Relaxed point defects in K2AgSb (Cmcm)

Each is one defect in a periodic cell, named by the atoms that it adds and removes. Nearby atoms may have rearranged, and its site needn't be the most stable one. Unless it was free, the lattice is the bulk crystal's, which may come from another functional.

One interstitial H atom (Ag12HK24Sb12, charge +1), loosely relaxed in r2SCAN+rVV10:
49
Lattice="10.3835 0 0 0 0 12.4035 5.1917 -12.4212 0" pbc="T T T"
Ag 10.411 -8.313 0.003
H 14.112 -9.602 1.425
K 12.165 -11.333 1.536
K 8.648 -11.228 1.518
Sb 5.359 -10.252 1.536
K 7.021 -6.983 1.535
K 3.412 -6.913 1.53
Sb 10.399 -6.094 1.536
K 1.78 -2.955 1.535
K 8.553 -3.003 1.529
Sb 5.161 -1.969 1.531
Ag 10.404 -8.314 3.064
Ag 5.186 -4.153 3.097
Ag 10.303 -0.021 3.112
Sb 10.381 -10.517 4.614
Sb 5.193 -6.371 4.619
K 8.605 -5.389 4.635
Sb 10.359 -2.194 4.622
K 3.406 -1.265 4.643
K 13.76 -9.478 4.678
K 7.028 -9.45 4.733
K 12.173 -5.367 4.653
K 6.928 -1.282 4.669
Ag 15.562 -12.419 6.183
Ag 10.378 -8.315 6.166
Ag 5.172 -4.169 6.174
K 8.602 -11.241 7.731
K 12.167 -11.232 7.732
Sb 5.194 -10.226 7.725
K 3.406 -7.072 7.737
K 6.959 -7.031 7.727
Sb 10.373 -6.121 7.721
K 8.586 -2.951 7.734
K 1.77 -2.939 7.74
Sb 5.166 -1.984 7.736
Ag 10.397 -8.312 9.297
Ag 5.178 -4.173 9.297
Ag 10.376 0 9.288
K 7.055 -9.449 10.73
K 13.778 -9.492 10.81
K 8.607 -5.391 10.821
K 12.173 -5.374 10.819
Sb 10.358 -2.21 10.847
K 3.417 -1.259 10.813
K 6.937 -1.276 10.812
Sb 10.403 -10.52 10.861
Sb 5.198 -6.373 10.864
Ag 5.182 -4.155 12.375
Ag 10.358 -0.027 12.363
